Relaxed structures from a DFT study of the reaction Si2H6(g) → SiH3* + SiH3* (dissociative adsorption) at two neighbouring atoms of a step's edge (bare Si and bare Si) on otherwise H-covered 4H-SiC(000-1) with bilayer steps

They can include metastable forms and reference structures, such as a clean host or a free molecule. Learned potentials proposed many of the starting structures, and made any amorphous part.

A slab (C80H76Si82), relaxed in r2SCAN+rVV10 with the first 96 atoms held:
238
Lattice="12.2996 0 0 0 21.3035 0 0 0 25" pbc="T T F"
H 0 0 6
H 3.075 0 6
H 6.15 0 6
H 9.225 0 6
H 1.537 2.663 6
H 4.612 2.663 6
H 7.687 2.663 6
H 10.762 2.663 6
H 0 5.326 6
H 3.075 5.326 6
H 6.15 5.326 6
H 9.225 5.326 6
H 1.537 7.989 6
H 4.612 7.989 6
H 7.687 7.989 6
H 10.762 7.989 6
H 0 10.652 6
H 3.075 10.652 6
H 6.15 10.652 6
H 9.225 10.652 6
H 1.537 13.315 6
H 4.612 13.315 6
H 7.687 13.315 6
H 10.762 13.315 6
H 0 15.978 6
H 3.075 15.978 6
H 6.15 15.978 6
H 9.225 15.978 6
H 1.537 18.641 6
H 4.612 18.641 6
H 7.687 18.641 6
H 10.762 18.641 6
Si 0 0 7.49
Si 3.075 0 7.49
Si 6.15 0 7.49
Si 9.225 0 7.49
Si 1.537 2.663 7.49
Si 4.612 2.663 7.49
Si 7.687 2.663 7.49
Si 10.762 2.663 7.49
Si 0 5.326 7.49
Si 3.075 5.326 7.49
Si 6.15 5.326 7.49
Si 9.225 5.326 7.49
Si 1.537 7.989 7.49
Si 4.612 7.989 7.49
Si 7.687 7.989 7.49
Si 10.762 7.989 7.49
Si 0 10.652 7.49
Si 3.075 10.652 7.49
Si 6.15 10.652 7.49
Si 9.225 10.652 7.49
Si 1.537 13.315 7.49
Si 4.612 13.315 7.49
Si 7.687 13.315 7.49
Si 10.762 13.315 7.49
Si 0 15.978 7.49
Si 3.075 15.978 7.49
Si 6.15 15.978 7.49
Si 9.225 15.978 7.49
Si 1.537 18.641 7.49
Si 4.612 18.641 7.49
Si 7.687 18.641 7.49
Si 10.762 18.641 7.49
C 0 1.775 8.117
C 3.075 1.775 8.117
C 6.15 1.775 8.117
C 9.225 1.775 8.117
C 1.537 4.438 8.117
C 4.612 4.438 8.117
C 7.687 4.438 8.117
C 10.762 4.438 8.117
C 0 7.101 8.117
C 3.075 7.101 8.117
C 6.15 7.101 8.117
C 9.225 7.101 8.117
C 1.537 9.764 8.117
C 4.612 9.764 8.117
C 7.687 9.764 8.117
C 10.762 9.764 8.117
C 0 12.427 8.117
C 3.075 12.427 8.117
C 6.15 12.427 8.117
C 9.225 12.427 8.117
C 1.537 15.09 8.117
C 4.612 15.09 8.117
C 7.687 15.09 8.117
C 10.762 15.09 8.117
C 0 17.753 8.117
C 3.075 17.753 8.117
C 6.15 17.753 8.117
C 9.225 17.753 8.117
C 1.537 20.416 8.117
C 4.612 20.416 8.117
C 7.687 20.416 8.117
C 10.762 20.416 8.117
Si 0 1.779 10.003
Si 3.074 1.779 10.003
Si 6.15 1.78 10.003
Si 9.225 1.779 10.002
Si 1.537 4.441 9.999
Si 4.61 4.439 9.996
Si 7.688 4.437 9.998
Si 10.762 4.441 9.999
Si -0.001 7.104 10
Si 3.071 7.104 9.995
Si 6.148 7.098 9.999
Si 9.226 7.105 9.998
Si 1.537 9.762 9.999
Si 4.614 9.757 10.007
Si 7.686 9.759 10.004
Si 10.765 9.764 9.997
Si 0.001 12.424 9.999
Si 3.076 12.422 9.998
Si 6.15 12.423 9.998
Si 9.225 12.423 9.999
Si 1.538 15.09 10.008
Si 4.613 15.089 10.008
Si 7.687 15.09 10.008
Si 10.762 15.089 10.008
Si 0 17.747 10.014
Si 3.075 17.747 10.014
Si 6.15 17.747 10.014
Si 9.225 17.747 10.014
Si 1.537 20.423 9.986
Si 4.612 20.423 9.986
Si 7.687 20.423 9.986
Si 10.762 20.422 9.986
C 1.537 0.889 10.591
C 4.612 0.889 10.591
C 7.687 0.889 10.591
C 10.762 0.889 10.591
C -0.001 3.555 10.591
C 3.074 3.554 10.591
C 6.149 3.556 10.592
C 9.225 3.554 10.591
C 1.536 6.217 10.582
C 4.605 6.215 10.568
C 7.688 6.214 10.58
C 10.761 6.217 10.583
C 0 8.875 10.631
C 3.074 8.874 10.631
C 9.227 8.879 10.624
C 1.538 11.534 10.63
C 4.614 11.532 10.629
C 7.686 11.532 10.631
C 10.763 11.535 10.63
C 0.001 14.196 10.629
C 3.076 14.195 10.628
C 6.15 14.195 10.628
C 9.225 14.195 10.628
C 0 19.537 10.567
C 3.075 19.537 10.567
C 6.15 19.537 10.567
C 9.225 19.537 10.567
C 6.152 8.858 10.657
C 1.538 16.867 10.663
C 4.613 16.867 10.663
C 7.687 16.867 10.663
C 10.762 16.867 10.663
H 1.537 0.883 11.692
H 4.612 0.884 11.692
H 7.687 0.884 11.692
H 10.762 0.884 11.692
H 3.077 3.559 11.693
H 6.149 3.561 11.693
H 9.224 3.558 11.692
H 12.298 3.559 11.693
H 1.539 6.201 11.682
H 4.586 6.196 11.663
H 7.706 6.189 11.68
H 10.761 6.199 11.683
H 0 19.584 11.661
H 3.075 19.584 11.661
H 6.15 19.584 11.661
H 9.225 19.584 11.661
Si 0.002 8.87 12.513
Si 3.075 8.874 12.511
Si 9.234 8.885 12.498
Si 1.539 11.519 12.521
Si 4.614 11.523 12.517
Si 7.688 11.524 12.52
Si 10.765 11.522 12.521
Si 0.002 14.177 12.517
Si 3.076 14.177 12.517
Si 6.151 14.177 12.517
Si 9.226 14.177 12.516
Si 6.155 8.854 12.555
Si 1.538 16.846 12.564
Si 4.613 16.845 12.564
Si 7.688 16.845 12.564
Si 10.763 16.845 12.564
H 3.085 7.472 13.035
H 9.242 7.475 12.989
H 12.298 7.469 13.038
C 1.538 9.738 13.121
C 4.608 9.748 13.123
C 7.7 9.745 13.128
C 10.767 9.742 13.12
C 0.002 12.401 13.117
C 3.076 12.401 13.116
C 6.151 12.402 13.117
C 9.227 12.402 13.117
C 1.538 15.053 13.115
C 4.613 15.052 13.115
C 7.688 15.053 13.115
C 10.764 15.053 13.115
C 0.001 17.603 13.313
C 3.076 17.603 13.313
C 6.15 17.603 13.313
C 9.225 17.603 13.313
H 0.001 18.694 13.302
H 3.076 18.693 13.303
H 6.15 18.693 13.303
H 9.226 18.693 13.303
H 5.33 5.704 13.485
H 8.887 5.186 13.831
Si 6.127 6.886 13.922
H 1.539 9.739 14.22
H 10.758 9.738 14.219
H 4.588 9.755 14.222
H 7.728 9.756 14.227
H 0.002 12.409 14.218
H 3.078 12.408 14.217
H 6.149 12.408 14.217
H 9.226 12.41 14.217
H 1.539 15.041 14.216
H 4.613 15.041 14.216
H 7.688 15.041 14.216
H 10.763 15.041 14.215
H 0.001 17.301 14.369
H 3.076 17.301 14.369
H 6.15 17.301 14.369
H 9.225 17.301 14.369
Si 8.083 5.954 14.818
H 5.423 7.394 15.144
H 8.956 6.968 15.466
H 7.66 4.995 15.88

A slab (C80H76Si82), relaxed in r2SCAN+rVV10 with the first 96 atoms held:
238
Lattice="12.2996 0 0 0 21.3035 0 0 0 25" pbc="T T F"
H 0 0 6
H 3.075 0 6
H 6.15 0 6
H 9.225 0 6
H 1.537 2.663 6
H 4.612 2.663 6
H 7.687 2.663 6
H 10.762 2.663 6
H 0 5.326 6
H 3.075 5.326 6
H 6.15 5.326 6
H 9.225 5.326 6
H 1.537 7.989 6
H 4.612 7.989 6
H 7.687 7.989 6
H 10.762 7.989 6
H 0 10.652 6
H 3.075 10.652 6
H 6.15 10.652 6
H 9.225 10.652 6
H 1.537 13.315 6
H 4.612 13.315 6
H 7.687 13.315 6
H 10.762 13.315 6
H 0 15.978 6
H 3.075 15.978 6
H 6.15 15.978 6
H 9.225 15.978 6
H 1.537 18.641 6
H 4.612 18.641 6
H 7.687 18.641 6
H 10.762 18.641 6
Si 0 0 7.49
Si 3.075 0 7.49
Si 6.15 0 7.49
Si 9.225 0 7.49
Si 1.537 2.663 7.49
Si 4.612 2.663 7.49
Si 7.687 2.663 7.49
Si 10.762 2.663 7.49
Si 0 5.326 7.49
Si 3.075 5.326 7.49
Si 6.15 5.326 7.49
Si 9.225 5.326 7.49
Si 1.537 7.989 7.49
Si 4.612 7.989 7.49
Si 7.687 7.989 7.49
Si 10.762 7.989 7.49
Si 0 10.652 7.49
Si 3.075 10.652 7.49
Si 6.15 10.652 7.49
Si 9.225 10.652 7.49
Si 1.537 13.315 7.49
Si 4.612 13.315 7.49
Si 7.687 13.315 7.49
Si 10.762 13.315 7.49
Si 0 15.978 7.49
Si 3.075 15.978 7.49
Si 6.15 15.978 7.49
Si 9.225 15.978 7.49
Si 1.537 18.641 7.49
Si 4.612 18.641 7.49
Si 7.687 18.641 7.49
Si 10.762 18.641 7.49
C 0 1.775 8.117
C 3.075 1.775 8.117
C 6.15 1.775 8.117
C 9.225 1.775 8.117
C 1.537 4.438 8.117
C 4.612 4.438 8.117
C 7.687 4.438 8.117
C 10.762 4.438 8.117
C 0 7.101 8.117
C 3.075 7.101 8.117
C 6.15 7.101 8.117
C 9.225 7.101 8.117
C 1.537 9.764 8.117
C 4.612 9.764 8.117
C 7.687 9.764 8.117
C 10.762 9.764 8.117
C 0 12.427 8.117
C 3.075 12.427 8.117
C 6.15 12.427 8.117
C 9.225 12.427 8.117
C 1.537 15.09 8.117
C 4.612 15.09 8.117
C 7.687 15.09 8.117
C 10.762 15.09 8.117
C 0 17.753 8.117
C 3.075 17.753 8.117
C 6.15 17.753 8.117
C 9.225 17.753 8.117
C 1.537 20.416 8.117
C 4.612 20.416 8.117
C 7.687 20.416 8.117
C 10.762 20.416 8.117
Si 0 1.78 10.002
Si 3.075 1.779 10.002
Si 6.15 1.78 10.003
Si 9.225 1.779 10.002
Si 1.538 4.442 9.999
Si 4.612 4.442 10
Si 7.687 4.441 10
Si 10.763 4.441 10
Si 0 7.103 10
Si 3.075 7.104 10
Si 6.149 7.104 10
Si 9.225 7.103 9.998
Si 1.535 9.762 9.998
Si 4.614 9.763 9.998
Si 7.687 9.761 9.999
Si 10.763 9.761 9.999
Si 0 12.422 9.999
Si 3.075 12.42 9.999
Si 6.15 12.422 9.999
Si 9.225 12.422 9.999
Si 1.538 15.088 10.008
Si 4.612 15.088 10.008
Si 7.687 15.088 10.008
Si 10.762 15.088 10.008
Si 0 17.746 10.014
Si 3.075 17.746 10.014
Si 6.15 17.746 10.014
Si 9.225 17.746 10.014
Si 1.537 20.422 9.986
Si 4.612 20.422 9.986
Si 7.687 20.422 9.986
Si 10.762 20.422 9.986
C 1.537 0.889 10.591
C 4.612 0.889 10.591
C 7.687 0.889 10.591
C 10.762 0.889 10.591
C 0.001 3.555 10.591
C 3.075 3.555 10.592
C 6.149 3.555 10.592
C 9.224 3.555 10.592
C 1.538 6.217 10.584
C 4.611 6.218 10.584
C 7.687 6.218 10.578
C 10.762 6.218 10.581
C 0 8.874 10.632
C 3.075 8.881 10.622
C 6.15 8.874 10.631
C 9.225 8.875 10.63
C 1.537 11.532 10.632
C 4.613 11.532 10.632
C 7.687 11.532 10.631
C 10.762 11.532 10.631
C 0 14.194 10.629
C 3.075 14.193 10.629
C 6.15 14.194 10.629
C 9.225 14.194 10.629
C 0 19.536 10.567
C 3.075 19.536 10.567
C 6.15 19.536 10.567
C 9.225 19.537 10.567
C 1.537 16.865 10.664
C 4.612 16.865 10.664
C 7.687 16.866 10.664
C 10.762 16.866 10.664
H 1.537 0.884 11.692
H 4.612 0.884 11.692
H 7.687 0.885 11.693
H 10.762 0.884 11.692
H 0.002 3.557 11.692
H 3.075 3.558 11.693
H 6.15 3.558 11.693
H 9.226 3.555 11.693
H 1.545 6.209 11.685
H 4.604 6.209 11.685
H 7.688 6.197 11.68
H 10.763 6.202 11.681
H 0 19.584 11.661
H 3.075 19.584 11.661
H 6.15 19.584 11.661
H 9.225 19.584 11.661
Si 3.075 8.869 12.503
Si 6.154 8.862 12.511
Si 9.224 8.871 12.509
Si 12.296 8.861 12.512
Si 1.538 11.512 12.52
Si 4.612 11.512 12.52
Si 7.687 11.515 12.521
Si 10.762 11.514 12.521
Si 0 14.171 12.517
Si 3.075 14.169 12.517
Si 6.15 14.171 12.517
Si 9.225 14.172 12.517
Si 1.538 16.84 12.565
Si 4.612 16.84 12.565
Si 7.687 16.841 12.565
Si 10.762 16.841 12.565
H 6.166 7.458 13.031
H 9.217 7.463 13.03
H 12.288 7.458 13.03
C 1.531 9.727 13.127
C 4.619 9.726 13.127
C 7.688 9.734 13.121
C 10.761 9.732 13.122
C 0 12.395 13.118
C 3.075 12.391 13.119
C 6.15 12.395 13.118
C 9.225 12.396 13.117
C 1.538 15.046 13.115
C 4.612 15.046 13.115
C 7.687 15.048 13.115
C 10.762 15.048 13.115
C 0 17.597 13.314
C 3.075 17.597 13.314
C 6.149 17.597 13.314
C 9.225 17.598 13.314
H 0.001 18.688 13.302
H 3.075 18.688 13.302
H 6.149 18.688 13.302
H 9.225 18.689 13.302
H 11.005 4.597 13.519
H 7.371 3.647 14.139
H 1.532 9.73 14.226
H 4.618 9.73 14.225
H 7.689 9.735 14.221
H 10.76 9.733 14.221
H 0 12.403 14.219
H 3.075 12.403 14.219
H 6.15 12.404 14.219
H 9.224 12.404 14.218
H 1.538 15.035 14.216
H 4.612 15.035 14.216
H 7.687 15.036 14.216
H 10.762 15.036 14.216
Si 7.973 4.998 14.316
H 0 17.297 14.37
H 3.075 17.296 14.37
H 6.15 17.296 14.37
H 9.225 17.297 14.37
Si 10.256 4.974 14.746
H 10.685 6.328 15.175
H 7.194 5.761 15.327
H 10.621 4 15.812

A slab (C80H76Si82), relaxed in r2SCAN+rVV10 with the first 96 atoms held:
238
Lattice="12.2996 0 0 0 21.3035 0 0 0 25" pbc="T T F"
H 0 0 6
H 3.075 0 6
H 6.15 0 6
H 9.225 0 6
H 1.537 2.663 6
H 4.612 2.663 6
H 7.687 2.663 6
H 10.762 2.663 6
H 0 5.326 6
H 3.075 5.326 6
H 6.15 5.326 6
H 9.225 5.326 6
H 1.537 7.989 6
H 4.612 7.989 6
H 7.687 7.989 6
H 10.762 7.989 6
H 0 10.652 6
H 3.075 10.652 6
H 6.15 10.652 6
H 9.225 10.652 6
H 1.537 13.315 6
H 4.612 13.315 6
H 7.687 13.315 6
H 10.762 13.315 6
H 0 15.978 6
H 3.075 15.978 6
H 6.15 15.978 6
H 9.225 15.978 6
H 1.537 18.641 6
H 4.612 18.641 6
H 7.687 18.641 6
H 10.762 18.641 6
Si 0 0 7.49
Si 3.075 0 7.49
Si 6.15 0 7.49
Si 9.225 0 7.49
Si 1.537 2.663 7.49
Si 4.612 2.663 7.49
Si 7.687 2.663 7.49
Si 10.762 2.663 7.49
Si 0 5.326 7.49
Si 3.075 5.326 7.49
Si 6.15 5.326 7.49
Si 9.225 5.326 7.49
Si 1.537 7.989 7.49
Si 4.612 7.989 7.49
Si 7.687 7.989 7.49
Si 10.762 7.989 7.49
Si 0 10.652 7.49
Si 3.075 10.652 7.49
Si 6.15 10.652 7.49
Si 9.225 10.652 7.49
Si 1.537 13.315 7.49
Si 4.612 13.315 7.49
Si 7.687 13.315 7.49
Si 10.762 13.315 7.49
Si 0 15.978 7.49
Si 3.075 15.978 7.49
Si 6.15 15.978 7.49
Si 9.225 15.978 7.49
Si 1.537 18.641 7.49
Si 4.612 18.641 7.49
Si 7.687 18.641 7.49
Si 10.762 18.641 7.49
C 0 1.775 8.117
C 3.075 1.775 8.117
C 6.15 1.775 8.117
C 9.225 1.775 8.117
C 1.537 4.438 8.117
C 4.612 4.438 8.117
C 7.687 4.438 8.117
C 10.762 4.438 8.117
C 0 7.101 8.117
C 3.075 7.101 8.117
C 6.15 7.101 8.117
C 9.225 7.101 8.117
C 1.537 9.764 8.117
C 4.612 9.764 8.117
C 7.687 9.764 8.117
C 10.762 9.764 8.117
C 0 12.427 8.117
C 3.075 12.427 8.117
C 6.15 12.427 8.117
C 9.225 12.427 8.117
C 1.537 15.09 8.117
C 4.612 15.09 8.117
C 7.687 15.09 8.117
C 10.762 15.09 8.117
C 0 17.753 8.117
C 3.075 17.753 8.117
C 6.15 17.753 8.117
C 9.225 17.753 8.117
C 1.537 20.416 8.117
C 4.612 20.416 8.117
C 7.687 20.416 8.117
C 10.762 20.416 8.117
Si 0 1.779 10.002
Si 3.075 1.779 10.002
Si 6.15 1.779 10.002
Si 9.224 1.78 10.003
Si 1.538 4.442 10
Si 4.612 4.442 10
Si 7.688 4.442 9.998
Si 10.762 4.441 9.999
Si 0 7.103 10.001
Si 3.075 7.104 10
Si 6.149 7.104 10
Si 9.225 7.104 9.999
Si 1.535 9.762 9.998
Si 4.613 9.763 9.998
Si 7.688 9.761 9.998
Si 10.762 9.761 9.999
Si -0.001 12.422 9.999
Si 3.075 12.42 9.999
Si 6.15 12.422 9.999
Si 9.225 12.422 9.999
Si 1.537 15.088 10.008
Si 4.612 15.088 10.008
Si 7.687 15.088 10.008
Si 10.762 15.088 10.008
Si 0 17.746 10.014
Si 3.075 17.746 10.014
Si 6.15 17.746 10.014
Si 9.225 17.747 10.014
Si 1.537 20.422 9.986
Si 4.612 20.422 9.986
Si 7.687 20.423 9.986
Si 10.762 20.423 9.986
C 1.537 0.889 10.591
C 4.612 0.889 10.591
C 7.687 0.889 10.591
C 10.762 0.889 10.591
C 0 3.555 10.591
C 3.075 3.555 10.592
C 6.15 3.555 10.591
C 9.224 3.556 10.592
C 1.539 6.217 10.584
C 4.612 6.218 10.585
C 7.687 6.218 10.577
C 10.762 6.216 10.583
C 0 8.873 10.633
C 3.075 8.88 10.623
C 6.15 8.875 10.631
C 9.225 8.875 10.629
C 1.537 11.532 10.632
C 4.613 11.532 10.632
C 7.687 11.533 10.63
C 10.762 11.532 10.631
C 0 14.194 10.629
C 3.075 14.193 10.629
C 6.15 14.194 10.629
C 9.225 14.194 10.629
C 0 19.537 10.567
C 3.075 19.536 10.567
C 6.15 19.536 10.567
C 9.225 19.537 10.567
C 1.537 16.865 10.664
C 4.612 16.865 10.664
C 7.687 16.866 10.664
C 10.762 16.866 10.664
H 1.537 0.883 11.692
H 4.613 0.884 11.692
H 7.687 0.885 11.692
H 10.761 0.884 11.692
H -0.001 3.559 11.693
H 3.076 3.559 11.693
H 6.148 3.555 11.692
H 9.223 3.559 11.693
H 1.546 6.209 11.685
H 4.606 6.207 11.686
H 7.688 6.195 11.679
H 10.76 6.199 11.682
H 0 19.584 11.661
H 3.075 19.584 11.661
H 6.15 19.584 11.661
H 9.225 19.584 11.661
Si 3.074 8.87 12.503
Si 6.153 8.868 12.509
Si 9.224 8.868 12.509
Si 12.294 8.861 12.514
Si 1.538 11.512 12.521
Si 4.612 11.512 12.521
Si 7.688 11.515 12.52
Si 10.762 11.514 12.521
Si 0 14.171 12.517
Si 3.075 14.169 12.517
Si 6.15 14.171 12.517
Si 9.225 14.172 12.517
Si 1.538 16.84 12.565
Si 4.612 16.84 12.565
Si 7.687 16.841 12.565
Si 10.762 16.841 12.565
H 6.164 7.459 13.025
H 9.22 7.461 13.024
H 12.287 7.459 13.036
C 1.531 9.727 13.128
C 4.618 9.727 13.128
C 7.688 9.734 13.12
C 10.76 9.733 13.121
C 0 12.395 13.118
C 3.075 12.391 13.119
C 6.15 12.395 13.118
C 9.225 12.396 13.117
C 1.538 15.046 13.115
C 4.612 15.046 13.115
C 7.687 15.048 13.115
C 10.762 15.048 13.115
C 0 17.597 13.314
C 3.075 17.597 13.314
C 6.149 17.597 13.314
C 9.225 17.598 13.314
H 0.001 18.688 13.302
H 3.075 18.688 13.302
H 6.148 18.688 13.302
H 9.225 18.689 13.302
H 5.784 4.762 14.216
H 1.532 9.731 14.226
H 4.62 9.731 14.226
H 7.689 9.737 14.22
H 10.757 9.733 14.221
H 0 12.403 14.219
H 3.075 12.403 14.219
H 6.151 12.403 14.219
H 9.224 12.404 14.218
H 1.538 15.035 14.216
H 4.612 15.035 14.216
H 7.687 15.036 14.216
H 10.762 15.036 14.216
H 8.016 3.815 14.316
Si 7.237 5.085 14.263
H 0 17.296 14.37
H 3.075 17.296 14.37
H 6.15 17.297 14.37
H 9.225 17.297 14.37
H 9.187 7.085 15.741
H 6.878 7.784 15.821
Si 7.79 6.614 15.92
H 7.668 6.058 17.297

A slab (C80H76Si82), relaxed in r2SCAN+rVV10 with the first 96 atoms held:
238
Lattice="12.2996 0 0 0 21.3035 0 0 0 25" pbc="T T F"
H 0 0 6
H 3.075 0 6
H 6.15 0 6
H 9.225 0 6
H 1.537 2.663 6
H 4.612 2.663 6
H 7.687 2.663 6
H 10.762 2.663 6
H 0 5.326 6
H 3.075 5.326 6
H 6.15 5.326 6
H 9.225 5.326 6
H 1.537 7.989 6
H 4.612 7.989 6
H 7.687 7.989 6
H 10.762 7.989 6
H 0 10.652 6
H 3.075 10.652 6
H 6.15 10.652 6
H 9.225 10.652 6
H 1.537 13.315 6
H 4.612 13.315 6
H 7.687 13.315 6
H 10.762 13.315 6
H 0 15.978 6
H 3.075 15.978 6
H 6.15 15.978 6
H 9.225 15.978 6
H 1.537 18.641 6
H 4.612 18.641 6
H 7.687 18.641 6
H 10.762 18.641 6
Si 0 0 7.49
Si 3.075 0 7.49
Si 6.15 0 7.49
Si 9.225 0 7.49
Si 1.537 2.663 7.49
Si 4.612 2.663 7.49
Si 7.687 2.663 7.49
Si 10.762 2.663 7.49
Si 0 5.326 7.49
Si 3.075 5.326 7.49
Si 6.15 5.326 7.49
Si 9.225 5.326 7.49
Si 1.537 7.989 7.49
Si 4.612 7.989 7.49
Si 7.687 7.989 7.49
Si 10.762 7.989 7.49
Si 0 10.652 7.49
Si 3.075 10.652 7.49
Si 6.15 10.652 7.49
Si 9.225 10.652 7.49
Si 1.537 13.315 7.49
Si 4.612 13.315 7.49
Si 7.687 13.315 7.49
Si 10.762 13.315 7.49
Si 0 15.978 7.49
Si 3.075 15.978 7.49
Si 6.15 15.978 7.49
Si 9.225 15.978 7.49
Si 1.537 18.641 7.49
Si 4.612 18.641 7.49
Si 7.687 18.641 7.49
Si 10.762 18.641 7.49
C 0 1.775 8.117
C 3.075 1.775 8.117
C 6.15 1.775 8.117
C 9.225 1.775 8.117
C 1.537 4.438 8.117
C 4.612 4.438 8.117
C 7.687 4.438 8.117
C 10.762 4.438 8.117
C 0 7.101 8.117
C 3.075 7.101 8.117
C 6.15 7.101 8.117
C 9.225 7.101 8.117
C 1.537 9.764 8.117
C 4.612 9.764 8.117
C 7.687 9.764 8.117
C 10.762 9.764 8.117
C 0 12.427 8.117
C 3.075 12.427 8.117
C 6.15 12.427 8.117
C 9.225 12.427 8.117
C 1.537 15.09 8.117
C 4.612 15.09 8.117
C 7.687 15.09 8.117
C 10.762 15.09 8.117
C 0 17.753 8.117
C 3.075 17.753 8.117
C 6.15 17.753 8.117
C 9.225 17.753 8.117
C 1.537 20.416 8.117
C 4.612 20.416 8.117
C 7.687 20.416 8.117
C 10.762 20.416 8.117
Si 0 1.779 10.003
Si 3.075 1.779 10.002
Si 6.15 1.779 10.003
Si 9.225 1.779 10.003
Si 1.535 4.438 9.997
Si 4.612 4.437 9.996
Si 7.689 4.438 9.996
Si 10.762 4.442 9.999
Si 3.072 7.098 9.999
Si 6.151 7.098 9.998
Si 9.228 7.107 9.997
Si 12.295 7.108 9.997
Si 1.538 9.76 10.004
Si 4.612 9.75 10.015
Si 7.687 9.759 10.005
Si 10.762 9.769 9.994
Si 0.001 12.426 9.997
Si 3.076 12.421 9.999
Si 6.149 12.421 9.999
Si 9.224 12.426 9.998
Si 1.539 15.091 10.008
Si 4.613 15.089 10.008
Si 7.686 15.09 10.008
Si 10.762 15.092 10.007
Si 0 17.748 10.013
Si 3.076 17.748 10.014
Si 6.15 17.748 10.014
Si 9.224 17.748 10.013
Si 1.538 20.423 9.986
Si 4.613 20.423 9.986
Si 7.687 20.423 9.986
Si 10.762 20.423 9.986
C 1.537 0.889 10.591
C 4.612 0.89 10.591
C 7.687 0.889 10.591
C 10.762 0.889 10.591
C -0.001 3.554 10.592
C 3.074 3.554 10.591
C 6.151 3.555 10.591
C 9.225 3.554 10.591
C 1.53 6.215 10.575
C 4.612 6.213 10.571
C 7.692 6.214 10.573
C 10.761 6.217 10.582
C 9.229 8.881 10.624
C 12.296 8.882 10.621
C 1.539 11.534 10.629
C 4.613 11.527 10.632
C 7.687 11.533 10.63
C 10.763 11.541 10.627
C 0.001 14.199 10.627
C 3.076 14.194 10.629
C 6.149 14.194 10.629
C 9.224 14.198 10.628
C 0 19.538 10.567
C 3.075 19.538 10.567
C 6.15 19.538 10.567
C 9.225 19.538 10.567
C 3.07 8.857 10.658
C 6.154 8.858 10.656
C 1.538 16.868 10.663
C 4.613 16.867 10.664
C 7.687 16.868 10.664
C 10.762 16.869 10.663
H 1.538 0.884 11.692
H 4.612 0.884 11.692
H 7.687 0.884 11.692
H 10.762 0.883 11.692
H 0.001 3.558 11.693
H 3.075 3.559 11.692
H 6.15 3.561 11.693
H 9.223 3.559 11.693
H 1.507 6.186 11.674
H 4.609 6.184 11.668
H 7.721 6.187 11.671
H 10.761 6.203 11.681
H 0 19.585 11.661
H 3.075 19.585 11.661
H 6.15 19.585 11.661
H 9.225 19.585 11.661
Si 9.248 8.892 12.501
Si 12.284 8.892 12.496
Si 1.535 11.529 12.518
Si 4.614 11.512 12.522
Si 7.691 11.525 12.519
Si 10.764 11.541 12.517
Si 0.002 14.187 12.515
Si 3.077 14.176 12.517
Si 6.15 14.175 12.518
Si 9.224 14.185 12.516
Si 3.059 8.849 12.556
Si 6.166 8.845 12.553
Si 1.54 16.849 12.564
Si 4.613 16.845 12.565
Si 7.686 16.849 12.564
Si 10.762 16.852 12.563
H 9.311 7.497 13.012
H 12.235 7.488 12.991
C 4.614 9.73 13.136
C 7.707 9.748 13.126
C 1.519 9.756 13.123
C 10.766 9.773 13.114
C 0.002 12.417 13.114
C 3.077 12.399 13.117
C 6.15 12.398 13.118
C 9.225 12.414 13.115
C 1.541 15.057 13.114
C 4.613 15.052 13.116
C 7.686 15.056 13.115
C 10.762 15.061 13.113
C 0.002 17.608 13.312
C 3.077 17.606 13.312
C 6.149 17.606 13.313
C 9.224 17.608 13.312
H 0.004 18.698 13.301
H 3.08 18.696 13.3
H 6.146 18.697 13.3
H 9.22 18.699 13.301
H 3.106 5.527 13.365
H 5.455 5.714 13.645
H 7.743 6.262 13.814
Si 2.844 6.885 13.911
Si 6.383 6.853 13.859
H 4.616 9.744 14.235
H 1.489 9.762 14.223
H 7.73 9.759 14.226
H 10.768 9.759 14.213
H 0.001 12.421 14.215
H 3.075 12.406 14.218
H 6.152 12.405 14.218
H 9.226 12.418 14.216
H 1.539 15.045 14.215
H 4.613 15.041 14.216
H 7.687 15.044 14.216
H 10.763 15.047 14.214
H 0.001 17.306 14.368
H 3.075 17.306 14.369
H 6.149 17.307 14.369
H 9.225 17.307 14.368
H 1.468 6.857 14.473
H 3.737 7.087 15.085
H 6.198 7.342 15.257
